Relaxed structures from a DFT study of H at the Σ13 (510)[001] symmetric tilt grain boundary in fcc Cu

They can include metastable forms and reference structures, such as a clean host or a free molecule. Learned potentials proposed many of the starting structures, and made any amorphous part.

A slab (204 Cu and 1 H atoms), relaxed in r2SCAN with the first 36 atoms held:
205
Lattice="10.727 0 0 0 9.1162 0 0 0 36.42" pbc="T T F"
Cu 0.897 6.409 17.013
Cu 4.473 6.409 17.013
Cu 8.048 6.409 17.013
Cu 2.685 8.138 17.146
Cu 6.261 8.138 17.146
Cu 9.836 8.138 17.146
Cu 0.897 0.931 17.391
Cu 4.473 0.931 17.391
Cu 8.048 0.931 17.391
Cu 2.685 2.721 17.74
Cu 6.261 2.721 17.74
Cu 9.836 2.721 17.74
Cu 2.685 0.624 18.911
Cu 6.261 0.624 18.911
Cu 9.836 0.624 18.911
Cu 0.897 4.307 18.859
Cu 4.473 4.307 18.859
Cu 8.048 4.307 18.859
Cu 2.685 6.146 18.915
Cu 6.261 6.146 18.915
Cu 9.836 6.146 18.915
Cu 0.897 7.982 18.912
Cu 4.473 7.982 18.912
Cu 8.048 7.982 18.912
Cu 2.685 2.747 20.052
Cu 6.261 2.747 20.052
Cu 9.836 2.747 20.052
Cu 0.897 0.942 20.418
Cu 4.473 0.942 20.418
Cu 8.048 0.942 20.418
Cu 2.685 8.139 20.676
Cu 6.261 8.139 20.676
Cu 9.836 8.139 20.676
Cu 0.897 6.412 20.809
Cu 4.473 6.412 20.809
Cu 8.048 6.412 20.809
H 9.848 8.953 5.885
Cu 0.823 8.679 6.46
Cu 4.479 8.672 6.484
Cu 8.138 8.678 6.461
Cu 2.677 1.243 6.8
Cu 6.283 1.243 6.8
Cu 9.844 1.294 6.754
Cu 0.917 2.995 7.122
Cu 4.48 2.974 7.109
Cu 8.042 2.994 7.122
Cu 2.7 4.729 7.431
Cu 6.259 4.729 7.429
Cu 9.842 4.713 7.435
Cu 0.9 6.462 7.724
Cu 4.479 6.487 7.71
Cu 8.057 6.462 7.724
Cu 2.657 8.2 8.025
Cu 6.302 8.201 8.024
Cu 9.843 8.198 8.123
Cu 0.912 0.906 8.502
Cu 4.48 0.892 8.481
Cu 8.047 0.906 8.501
Cu 9.842 2.646 8.808
Cu 2.7 2.661 8.825
Cu 6.259 2.661 8.825
Cu 0.911 4.41 9.148
Cu 4.48 4.417 9.137
Cu 8.049 4.41 9.148
Cu 9.842 6.135 9.48
Cu 2.698 6.154 9.473
Cu 6.261 6.154 9.473
Cu 0.912 7.895 9.837
Cu 4.48 7.9 9.819
Cu 8.048 7.896 9.836
Cu 2.699 0.536 10.218
Cu 6.26 0.537 10.217
Cu 9.843 0.544 10.213
Cu 0.908 2.308 10.584
Cu 4.479 2.302 10.576
Cu 8.05 2.307 10.584
Cu 2.696 4.05 10.917
Cu 6.263 4.049 10.917
Cu 9.843 4.042 10.908
Cu 0.906 5.787 11.244
Cu 4.479 5.787 11.243
Cu 8.052 5.787 11.243
Cu 2.693 7.536 11.576
Cu 6.263 7.537 11.576
Cu 9.842 7.535 11.582
Cu 0.902 0.183 11.953
Cu 4.478 0.183 11.96
Cu 8.053 0.183 11.953
Cu 2.692 1.947 12.337
Cu 6.263 1.947 12.336
Cu 9.841 1.947 12.33
Cu 0.903 3.705 12.688
Cu 4.476 3.703 12.687
Cu 8.051 3.705 12.688
Cu 2.689 5.444 13.01
Cu 6.264 5.445 13.01
Cu 9.84 5.441 13.004
Cu 0.901 7.179 13.334
Cu 4.476 7.179 13.329
Cu 8.05 7.179 13.333
Cu 2.686 8.922 13.687
Cu 6.265 8.922 13.687
Cu 9.839 8.923 13.688
Cu 0.9 1.59 14.063
Cu 4.476 1.592 14.068
Cu 8.051 1.59 14.063
Cu 2.688 3.385 14.45
Cu 6.262 3.385 14.449
Cu 9.839 3.383 14.445
Cu 0.899 5.128 14.803
Cu 4.475 5.128 14.802
Cu 8.05 5.128 14.803
Cu 2.688 6.803 15.112
Cu 6.261 6.803 15.112
Cu 9.837 6.803 15.108
Cu 0.898 8.531 15.427
Cu 4.474 8.531 15.425
Cu 8.05 8.531 15.428
Cu 2.686 1.219 15.745
Cu 6.262 1.219 15.745
Cu 9.837 1.219 15.746
Cu 0.897 3.084 16.15
Cu 8.05 3.084 16.149
Cu 4.474 3.086 16.153
Cu 2.684 4.819 16.668
Cu 6.261 4.819 16.668
Cu 9.836 4.819 16.666
Cu 2.685 4.826 21.163
Cu 6.26 4.825 21.164
Cu 9.835 4.826 21.163
Cu 0.898 3.094 21.657
Cu 4.473 3.093 21.659
Cu 8.049 3.093 21.658
Cu 2.685 1.238 22.055
Cu 6.261 1.238 22.055
Cu 9.836 1.238 22.053
Cu 0.898 8.541 22.382
Cu 4.474 8.542 22.384
Cu 8.049 8.541 22.383
Cu 2.685 6.807 22.714
Cu 6.261 6.807 22.714
Cu 9.836 6.807 22.715
Cu 0.897 5.131 23.021
Cu 4.473 5.13 23.021
Cu 8.049 5.131 23.021
Cu 2.685 3.393 23.364
Cu 6.262 3.392 23.365
Cu 9.837 3.392 23.364
Cu 0.898 1.601 23.74
Cu 4.474 1.601 23.742
Cu 8.05 1.601 23.741
Cu 2.687 8.938 24.113
Cu 6.263 8.938 24.113
Cu 9.838 8.938 24.112
Cu 0.9 7.186 24.481
Cu 4.475 7.186 24.48
Cu 8.051 7.187 24.481
Cu 2.688 5.442 24.822
Cu 6.263 5.442 24.822
Cu 9.839 5.442 24.822
Cu 0.9 3.707 25.139
Cu 4.476 3.708 25.139
Cu 8.052 3.707 25.139
Cu 2.688 1.967 25.476
Cu 6.264 1.966 25.477
Cu 9.84 1.967 25.476
Cu 0.9 0.205 25.846
Cu 4.476 0.204 25.846
Cu 8.052 0.204 25.846
Cu 2.689 7.545 26.22
Cu 6.264 7.545 26.22
Cu 9.84 7.546 26.219
Cu 0.901 5.792 26.583
Cu 4.476 5.792 26.582
Cu 8.052 5.792 26.583
Cu 2.688 4.058 26.928
Cu 6.264 4.058 26.928
Cu 9.84 4.057 26.929
Cu 0.901 2.326 27.253
Cu 4.476 2.326 27.253
Cu 8.052 2.326 27.253
Cu 2.688 0.571 27.579
Cu 6.263 0.57 27.579
Cu 9.839 0.571 27.58
Cu 0.9 7.916 27.934
Cu 4.476 7.915 27.936
Cu 8.052 7.916 27.935
Cu 2.688 6.1 28.363
Cu 6.262 6.1 28.363
Cu 9.838 6.101 28.363
Cu 0.9 4.377 28.7
Cu 4.476 4.377 28.7
Cu 8.051 4.377 28.7
Cu 2.688 2.635 28.969
Cu 6.264 2.635 28.969
Cu 9.839 2.635 28.97
Cu 0.9 0.898 29.287
Cu 4.476 0.898 29.287
Cu 8.051 0.898 29.287
Cu 2.688 8.278 29.613
Cu 6.263 8.278 29.614
Cu 9.839 8.279 29.613
Cu 0.899 6.572 29.936
Cu 4.476 6.573 29.938
Cu 8.051 6.572 29.937

A slab (203 Cu and 1 H atoms), relaxed in r2SCAN with the first 36 atoms held:
204
Lattice="10.727 0 0 0 9.1162 0 0 0 36.42" pbc="T T F"
Cu 0.897 6.409 17.013
Cu 4.473 6.409 17.013
Cu 8.048 6.409 17.013
Cu 2.685 8.138 17.146
Cu 6.261 8.138 17.146
Cu 9.836 8.138 17.146
Cu 0.897 0.931 17.391
Cu 4.473 0.931 17.391
Cu 8.048 0.931 17.391
Cu 2.685 2.721 17.74
Cu 6.261 2.721 17.74
Cu 9.836 2.721 17.74
Cu 2.685 0.624 18.911
Cu 6.261 0.624 18.911
Cu 9.836 0.624 18.911
Cu 0.897 4.307 18.859
Cu 4.473 4.307 18.859
Cu 8.048 4.307 18.859
Cu 2.685 6.146 18.915
Cu 6.261 6.146 18.915
Cu 9.836 6.146 18.915
Cu 0.897 7.982 18.912
Cu 4.473 7.982 18.912
Cu 8.048 7.982 18.912
Cu 2.685 2.747 20.052
Cu 6.261 2.747 20.052
Cu 9.836 2.747 20.052
Cu 0.897 0.942 20.418
Cu 4.473 0.942 20.418
Cu 8.048 0.942 20.418
Cu 2.685 8.139 20.676
Cu 6.261 8.139 20.676
Cu 9.836 8.139 20.676
Cu 0.897 6.412 20.809
Cu 4.473 6.412 20.809
Cu 8.048 6.412 20.809
Cu 0.903 8.666 6.486
Cu 4.479 8.667 6.486
Cu 8.054 8.667 6.486
Cu 2.691 1.253 6.796
Cu 6.267 1.253 6.797
Cu 9.842 1.254 6.797
Cu 0.903 2.987 7.111
Cu 4.479 2.987 7.111
Cu 8.055 2.986 7.111
Cu 2.691 4.727 7.429
Cu 6.267 4.727 7.429
Cu 9.842 4.728 7.429
Cu 0.903 6.476 7.714
Cu 4.479 6.476 7.714
Cu 8.054 6.476 7.714
Cu 2.691 8.204 8.064
Cu 6.266 8.204 8.064
Cu 9.842 8.203 8.064
Cu 0.904 0.898 8.486
Cu 4.479 0.899 8.486
Cu 8.055 0.899 8.486
Cu 2.691 2.661 8.822
Cu 6.267 2.661 8.822
Cu 9.843 2.661 8.822
Cu 0.904 4.413 9.138
Cu 4.479 4.413 9.138
Cu 8.055 4.413 9.139
Cu 9.843 6.15 9.474
Cu 2.692 6.15 9.475
Cu 6.267 6.15 9.474
Cu 0.904 7.896 9.841
Cu 4.479 7.896 9.841
Cu 8.055 7.896 9.841
Cu 2.692 0.538 10.216
Cu 6.267 0.538 10.215
Cu 9.843 0.538 10.215
Cu 0.903 2.304 10.575
Cu 4.479 2.304 10.575
Cu 8.055 2.303 10.575
Cu 2.692 4.048 10.914
Cu 6.267 4.048 10.914
Cu 9.843 4.048 10.914
Cu 0.903 5.785 11.241
Cu 4.479 5.785 11.241
Cu 8.055 5.785 11.241
Cu 2.691 7.535 11.583
Cu 6.266 7.535 11.583
Cu 9.842 7.535 11.582
Cu 0.902 0.185 11.956
Cu 4.478 0.185 11.957
Cu 8.053 0.185 11.957
Cu 2.689 1.948 12.334
Cu 6.265 1.948 12.334
Cu 9.84 1.948 12.334
Cu 0.901 3.702 12.685
Cu 4.477 3.702 12.685
Cu 8.053 3.702 12.684
Cu 2.688 5.443 13.007
Cu 6.265 5.443 13.008
Cu 9.84 5.443 13.007
Cu 0.9 7.179 13.333
Cu 4.476 7.179 13.334
Cu 8.052 7.178 13.334
Cu 2.688 8.923 13.687
Cu 6.264 8.922 13.688
Cu 9.839 8.922 13.687
Cu 0.9 1.591 14.065
Cu 4.476 1.591 14.066
Cu 8.051 1.591 14.066
Cu 2.687 3.384 14.448
Cu 6.263 3.384 14.448
Cu 9.839 3.384 14.447
Cu 0.899 5.127 14.799
Cu 4.475 5.127 14.799
Cu 8.051 5.127 14.8
Cu 2.686 6.803 15.112
Cu 6.262 6.803 15.112
Cu 9.838 6.802 15.112
Cu 0.898 8.531 15.427
Cu 4.474 8.531 15.426
Cu 8.05 8.531 15.427
Cu 2.686 1.22 15.745
Cu 6.262 1.22 15.746
Cu 9.837 1.22 15.745
Cu 0.897 3.086 16.151
Cu 4.473 3.086 16.152
Cu 8.05 3.085 16.151
Cu 2.685 4.819 16.666
Cu 6.26 4.819 16.666
Cu 9.837 4.819 16.666
Cu 2.685 4.826 21.165
Cu 6.261 4.827 21.166
Cu 9.833 4.826 21.166
Cu 0.898 3.095 21.654
Cu 4.473 3.097 21.655
Cu 8.049 3.095 21.657
Cu 2.685 1.235 22.057
Cu 6.26 1.24 22.055
Cu 9.838 1.238 22.053
Cu 0.9 8.539 22.385
Cu 4.472 8.541 22.386
Cu 8.05 8.542 22.383
Cu 2.686 6.808 22.714
Cu 6.258 6.809 22.716
Cu 9.839 6.808 22.712
Cu 0.899 5.133 23.016
Cu 4.469 5.134 23.021
Cu 8.047 5.134 23.026
Cu 2.685 3.392 23.366
Cu 6.26 3.397 23.363
Cu 9.839 3.395 23.36
Cu 0.901 1.604 23.738
Cu 4.47 1.607 23.738
Cu 8.051 1.604 23.738
Cu 2.685 8.935 24.123
Cu 6.261 8.939 24.11
Cu 9.844 8.938 24.11
Cu 0.906 7.181 24.486
Cu 4.468 7.185 24.49
Cu 8.055 7.186 24.476
Cu 2.684 5.444 24.827
Cu 6.254 5.446 24.827
Cu 9.85 5.444 24.823
Cu 0.903 3.716 25.133
Cu 4.47 3.717 25.139
Cu 8.055 3.714 25.133
Cu 2.686 1.972 25.486
Cu 6.263 1.973 25.465
Cu 9.843 1.969 25.47
Cu 0.904 0.2 25.844
Cu 4.47 0.21 25.835
Cu 8.056 0.204 25.837
Cu 6.271 7.546 26.209
Cu 9.851 7.544 26.213
Cu 2.679 7.536 26.253
Cu 0.908 5.799 26.619
Cu 4.457 5.799 26.609
Cu 8.057 5.796 26.574
Cu 2.686 4.075 26.946
Cu 6.268 4.063 26.919
Cu 9.836 4.065 26.924
Cu 0.9 2.319 27.231
Cu 4.476 2.329 27.24
Cu 8.054 2.331 27.238
Cu 2.683 0.555 27.593
Cu 6.271 0.581 27.56
Cu 9.843 0.569 27.568
Cu 4.495 7.938 27.904
Cu 8.063 7.915 27.919
Cu 0.881 7.891 27.977
Cu 6.261 6.102 28.347
Cu 9.868 6.12 28.371
Cu 2.612 6.091 28.468
Cu 0.87 4.33 28.657
Cu 4.483 4.365 28.689
Cu 8.067 4.388 28.691
Cu 2.69 2.627 28.96
Cu 6.273 2.641 28.957
Cu 9.829 2.624 28.96
Cu 0.899 0.902 29.266
Cu 4.488 0.909 29.271
Cu 8.041 0.911 29.275
Cu 2.684 8.284 29.617
Cu 6.275 8.289 29.59
Cu 9.813 8.306 29.59
Cu 4.499 6.589 29.912
Cu 8.03 6.577 29.914
H 2.837 6.667 30.171

A slab (203 Cu atoms), relaxed in r2SCAN with the first 36 atoms held:
203
Lattice="10.727 0 0 0 9.1162 0 0 0 36.42" pbc="T T F"
Cu 0.897 6.409 17.012
Cu 4.473 6.409 17.012
Cu 8.048 6.409 17.012
Cu 2.685 8.138 17.146
Cu 6.261 8.138 17.146
Cu 9.836 8.138 17.146
Cu 0.897 0.931 17.391
Cu 4.473 0.931 17.391
Cu 8.048 0.931 17.391
Cu 2.685 2.721 17.74
Cu 6.261 2.721 17.74
Cu 9.836 2.721 17.74
Cu 2.685 0.624 18.911
Cu 6.261 0.624 18.911
Cu 9.836 0.624 18.911
Cu 0.897 4.307 18.859
Cu 4.473 4.307 18.859
Cu 8.048 4.307 18.859
Cu 2.685 6.146 18.915
Cu 6.261 6.146 18.915
Cu 9.836 6.146 18.915
Cu 0.897 7.982 18.912
Cu 4.473 7.982 18.912
Cu 8.048 7.982 18.912
Cu 2.685 2.747 20.052
Cu 6.261 2.747 20.052
Cu 9.836 2.747 20.052
Cu 0.897 0.942 20.418
Cu 4.473 0.942 20.418
Cu 8.048 0.942 20.418
Cu 2.685 8.139 20.676
Cu 6.261 8.139 20.676
Cu 9.836 8.139 20.676
Cu 0.897 6.412 20.809
Cu 4.473 6.412 20.809
Cu 8.048 6.412 20.809
Cu 0.904 8.666 6.487
Cu 4.479 8.667 6.486
Cu 8.054 8.667 6.487
Cu 2.691 1.253 6.797
Cu 6.266 1.253 6.797
Cu 9.842 1.253 6.797
Cu 0.903 2.987 7.112
Cu 4.479 2.987 7.112
Cu 8.055 2.987 7.112
Cu 2.691 4.727 7.429
Cu 6.267 4.727 7.429
Cu 9.842 4.728 7.429
Cu 0.903 6.476 7.714
Cu 4.479 6.476 7.715
Cu 8.054 6.476 7.715
Cu 2.691 8.204 8.065
Cu 6.266 8.204 8.065
Cu 9.842 8.203 8.064
Cu 0.903 0.898 8.486
Cu 4.479 0.899 8.486
Cu 8.055 0.899 8.486
Cu 2.691 2.661 8.822
Cu 6.267 2.661 8.823
Cu 9.842 2.661 8.822
Cu 0.904 4.413 9.139
Cu 4.479 4.413 9.139
Cu 8.055 4.413 9.139
Cu 2.692 6.15 9.475
Cu 6.267 6.15 9.475
Cu 9.843 6.15 9.475
Cu 0.904 7.896 9.841
Cu 4.479 7.896 9.841
Cu 8.055 7.896 9.841
Cu 2.692 0.538 10.215
Cu 6.267 0.538 10.215
Cu 9.843 0.538 10.215
Cu 0.903 2.304 10.575
Cu 4.479 2.303 10.575
Cu 8.055 2.303 10.575
Cu 2.692 4.048 10.914
Cu 6.268 4.048 10.914
Cu 9.843 4.048 10.914
Cu 0.903 5.785 11.241
Cu 4.479 5.785 11.241
Cu 8.055 5.785 11.241
Cu 2.691 7.535 11.583
Cu 6.266 7.535 11.583
Cu 9.842 7.535 11.583
Cu 0.902 0.185 11.956
Cu 4.478 0.185 11.957
Cu 8.053 0.185 11.957
Cu 2.689 1.948 12.334
Cu 6.265 1.947 12.334
Cu 9.841 1.948 12.334
Cu 0.901 3.702 12.685
Cu 4.477 3.702 12.685
Cu 8.053 3.702 12.685
Cu 2.688 5.443 13.007
Cu 6.264 5.443 13.008
Cu 9.84 5.443 13.007
Cu 0.9 7.179 13.334
Cu 4.476 7.178 13.334
Cu 8.052 7.178 13.334
Cu 2.688 8.923 13.687
Cu 6.263 8.922 13.688
Cu 9.839 8.923 13.688
Cu 0.9 1.591 14.065
Cu 4.475 1.591 14.066
Cu 8.051 1.591 14.066
Cu 2.687 3.384 14.447
Cu 6.263 3.384 14.448
Cu 9.839 3.384 14.447
Cu 0.899 5.127 14.8
Cu 4.474 5.127 14.8
Cu 8.051 5.127 14.8
Cu 2.687 6.802 15.112
Cu 6.262 6.802 15.112
Cu 9.838 6.802 15.112
Cu 0.899 8.531 15.427
Cu 4.474 8.531 15.427
Cu 8.05 8.531 15.427
Cu 2.686 1.22 15.746
Cu 6.262 1.22 15.745
Cu 9.838 1.22 15.745
Cu 0.898 3.086 16.151
Cu 4.473 3.086 16.152
Cu 8.05 3.086 16.152
Cu 2.684 4.819 16.667
Cu 6.26 4.819 16.666
Cu 9.836 4.819 16.667
Cu 2.685 4.825 21.163
Cu 6.26 4.825 21.166
Cu 9.835 4.825 21.162
Cu 0.898 3.092 21.656
Cu 4.473 3.093 21.659
Cu 8.049 3.092 21.66
Cu 2.685 1.237 22.054
Cu 6.261 1.238 22.056
Cu 9.837 1.237 22.054
Cu 0.898 8.539 22.385
Cu 4.473 8.541 22.385
Cu 8.05 8.541 22.384
Cu 2.685 6.807 22.712
Cu 6.261 6.808 22.714
Cu 9.836 6.807 22.713
Cu 0.897 5.131 23.016
Cu 4.471 5.131 23.021
Cu 8.05 5.131 23.021
Cu 2.684 3.393 23.364
Cu 6.262 3.393 23.367
Cu 9.838 3.392 23.364
Cu 0.898 1.601 23.741
Cu 4.473 1.601 23.743
Cu 8.052 1.601 23.742
Cu 2.685 8.937 24.114
Cu 6.263 8.938 24.114
Cu 9.841 8.937 24.114
Cu 0.9 7.182 24.483
Cu 4.473 7.186 24.483
Cu 8.054 7.186 24.483
Cu 2.684 5.444 24.821
Cu 6.263 5.443 24.82
Cu 9.844 5.443 24.821
Cu 0.901 3.713 25.134
Cu 4.473 3.71 25.138
Cu 8.056 3.711 25.138
Cu 2.686 1.967 25.476
Cu 6.264 1.968 25.473
Cu 9.842 1.967 25.477
Cu 0.901 0.196 25.85
Cu 4.471 0.202 25.847
Cu 8.056 0.202 25.846
Cu 2.679 7.545 26.226
Cu 6.265 7.547 26.22
Cu 9.851 7.544 26.226
Cu 0.901 5.8 26.601
Cu 4.471 5.795 26.579
Cu 8.057 5.795 26.579
Cu 2.688 4.064 26.926
Cu 6.264 4.059 26.921
Cu 9.84 4.065 26.927
Cu 0.9 2.319 27.238
Cu 4.474 2.329 27.247
Cu 8.055 2.328 27.247
Cu 2.682 0.565 27.578
Cu 6.263 0.574 27.572
Cu 9.845 0.565 27.578
Cu 4.473 7.914 27.932
Cu 8.053 7.914 27.932
Cu 0.9 7.872 28.001
Cu 6.263 6.094 28.345
Cu 2.653 6.116 28.377
Cu 9.872 6.117 28.376
Cu 0.9 4.359 28.649
Cu 4.459 4.386 28.692
Cu 8.068 4.386 28.692
Cu 2.686 2.633 28.961
Cu 9.842 2.632 28.961
Cu 6.264 2.651 28.959
Cu 0.9 0.893 29.27
Cu 4.488 0.913 29.28
Cu 8.039 0.912 29.28
Cu 2.711 8.299 29.595
Cu 6.263 8.283 29.605
Cu 9.816 8.299 29.595
Cu 4.491 6.57 29.917
Cu 8.034 6.571 29.917

A slab (204 Cu and 1 H atoms), relaxed in r2SCAN with the first 36 atoms held:
205
Lattice="10.727 0 0 0 9.1162 0 0 0 36.42" pbc="T T F"
Cu 0.897 6.409 17.013
Cu 4.473 6.409 17.013
Cu 8.048 6.409 17.013
Cu 2.685 8.138 17.146
Cu 6.261 8.138 17.146
Cu 9.836 8.138 17.146
Cu 0.897 0.931 17.391
Cu 4.473 0.931 17.391
Cu 8.048 0.931 17.391
Cu 2.685 2.721 17.74
Cu 6.261 2.721 17.74
Cu 9.836 2.721 17.74
Cu 2.685 0.624 18.911
Cu 6.261 0.624 18.911
Cu 9.836 0.624 18.911
Cu 0.897 4.307 18.859
Cu 4.473 4.307 18.859
Cu 8.048 4.307 18.859
Cu 2.685 6.146 18.915
Cu 6.261 6.146 18.915
Cu 9.836 6.146 18.915
Cu 0.897 7.982 18.912
Cu 4.473 7.982 18.912
Cu 8.048 7.982 18.912
Cu 2.685 2.747 20.052
Cu 6.261 2.747 20.052
Cu 9.836 2.747 20.052
Cu 0.897 0.942 20.418
Cu 4.473 0.942 20.418
Cu 8.048 0.942 20.418
Cu 2.685 8.139 20.676
Cu 6.261 8.139 20.676
Cu 9.836 8.139 20.676
Cu 0.897 6.412 20.809
Cu 4.473 6.412 20.809
Cu 8.048 6.412 20.809
Cu 0.907 8.665 6.488
Cu 4.48 8.681 6.482
Cu 8.053 8.665 6.488
Cu 2.689 1.259 6.801
Cu 6.271 1.258 6.801
Cu 9.843 1.253 6.799
H 4.486 4.821 6.817
Cu 0.907 2.985 7.114
Cu 4.481 3.001 7.088
Cu 8.052 2.985 7.115
Cu 2.711 4.728 7.398
Cu 6.249 4.729 7.398
Cu 9.843 4.727 7.427
Cu 0.913 6.473 7.714
Cu 4.479 6.467 7.671
Cu 8.048 6.473 7.713
Cu 2.696 8.198 8.063
Cu 6.264 8.197 8.061
Cu 9.844 8.194 8.061
Cu 0.902 0.892 8.488
Cu 4.48 0.917 8.476
Cu 8.058 0.893 8.488
Cu 2.688 2.654 8.833
Cu 6.272 2.654 8.833
Cu 9.844 2.661 8.823
Cu 0.922 4.415 9.123
Cu 8.039 4.415 9.123
Cu 4.48 4.4 9.2
Cu 2.691 6.149 9.482
Cu 6.269 6.149 9.484
Cu 9.843 6.144 9.472
Cu 0.902 7.894 9.841
Cu 4.48 7.887 9.817
Cu 8.058 7.894 9.841
Cu 2.691 0.529 10.215
Cu 6.269 0.53 10.216
Cu 9.844 0.536 10.216
Cu 0.899 2.299 10.578
Cu 4.479 2.293 10.576
Cu 8.06 2.299 10.578
Cu 2.683 4.046 10.918
Cu 6.276 4.046 10.918
Cu 9.843 4.05 10.902
Cu 0.899 5.784 11.243
Cu 4.479 5.796 11.247
Cu 8.059 5.784 11.244
Cu 2.688 7.535 11.586
Cu 6.269 7.535 11.588
Cu 9.842 7.533 11.583
Cu 4.478 0.177 11.949
Cu 0.901 0.183 11.958
Cu 8.055 0.183 11.958
Cu 2.69 1.946 12.331
Cu 6.266 1.945 12.331
Cu 9.841 1.947 12.337
Cu 0.897 3.701 12.684
Cu 4.477 3.702 12.683
Cu 8.057 3.701 12.683
Cu 2.688 5.441 13.008
Cu 6.265 5.442 13.008
Cu 9.84 5.441 13.011
Cu 0.9 7.178 13.335
Cu 4.476 7.18 13.335
Cu 8.054 7.178 13.335
Cu 2.688 8.924 13.688
Cu 6.264 8.924 13.688
Cu 9.839 8.922 13.688
Cu 0.901 1.59 14.066
Cu 4.476 1.588 14.062
Cu 8.05 1.59 14.065
Cu 2.686 3.383 14.446
Cu 6.264 3.383 14.447
Cu 9.839 3.383 14.448
Cu 0.901 5.127 14.801
Cu 4.475 5.126 14.8
Cu 8.049 5.126 14.801
Cu 2.687 6.803 15.111
Cu 6.262 6.802 15.11
Cu 9.838 6.802 15.114
Cu 0.898 8.531 15.427
Cu 4.474 8.53 15.427
Cu 8.05 8.531 15.427
Cu 2.687 1.219 15.747
Cu 6.261 1.22 15.747
Cu 9.837 1.22 15.744
Cu 4.473 3.083 16.148
Cu 0.898 3.086 16.152
Cu 8.049 3.085 16.152
Cu 2.686 4.819 16.667
Cu 6.259 4.819 16.666
Cu 9.836 4.819 16.665
Cu 2.685 4.826 21.164
Cu 6.26 4.825 21.164
Cu 9.836 4.826 21.164
Cu 0.897 3.093 21.658
Cu 4.473 3.093 21.657
Cu 8.049 3.093 21.658
Cu 2.685 1.237 22.054
Cu 6.261 1.237 22.054
Cu 9.836 1.238 22.055
Cu 0.898 8.541 22.383
Cu 4.473 8.541 22.382
Cu 8.049 8.541 22.383
Cu 2.684 6.807 22.714
Cu 6.261 6.807 22.714
Cu 9.836 6.807 22.714
Cu 0.897 5.13 23.021
Cu 4.473 5.13 23.021
Cu 8.049 5.13 23.022
Cu 2.686 3.392 23.364
Cu 6.261 3.392 23.364
Cu 9.837 3.392 23.365
Cu 0.898 1.601 23.741
Cu 4.474 1.601 23.741
Cu 8.05 1.601 23.741
Cu 2.687 8.938 24.113
Cu 6.262 8.937 24.113
Cu 9.838 8.938 24.113
Cu 0.899 7.186 24.48
Cu 4.475 7.186 24.48
Cu 8.05 7.186 24.481
Cu 2.688 5.441 24.822
Cu 6.263 5.441 24.822
Cu 9.839 5.441 24.822
Cu 0.9 3.707 25.14
Cu 4.476 3.707 25.139
Cu 8.051 3.707 25.14
Cu 2.688 1.966 25.477
Cu 6.264 1.966 25.477
Cu 9.84 1.966 25.477
Cu 0.9 0.204 25.846
Cu 4.476 0.204 25.846
Cu 8.051 0.204 25.846
Cu 2.689 7.545 26.219
Cu 6.264 7.545 26.22
Cu 9.84 7.545 26.22
Cu 0.9 5.792 26.583
Cu 4.476 5.792 26.583
Cu 8.052 5.792 26.583
Cu 2.688 4.057 26.929
Cu 6.263 4.057 26.929
Cu 9.839 4.057 26.928
Cu 0.9 2.325 27.254
Cu 4.476 2.326 27.254
Cu 8.052 2.325 27.254
Cu 2.688 0.57 27.58
Cu 6.263 0.57 27.58
Cu 9.839 0.57 27.58
Cu 0.9 7.915 27.935
Cu 4.475 7.915 27.936
Cu 8.051 7.915 27.935
Cu 2.687 6.1 28.363
Cu 6.262 6.1 28.364
Cu 9.838 6.099 28.364
Cu 0.899 4.376 28.7
Cu 4.475 4.377 28.701
Cu 8.05 4.376 28.7
Cu 2.688 2.634 28.97
Cu 6.263 2.634 28.97
Cu 9.839 2.634 28.97
Cu 0.899 0.898 29.287
Cu 4.476 0.898 29.287
Cu 8.051 0.898 29.288
Cu 2.687 8.278 29.614
Cu 6.263 8.278 29.614
Cu 9.839 8.278 29.614
Cu 0.899 6.571 29.937
Cu 4.474 6.572 29.938
Cu 8.051 6.571 29.938
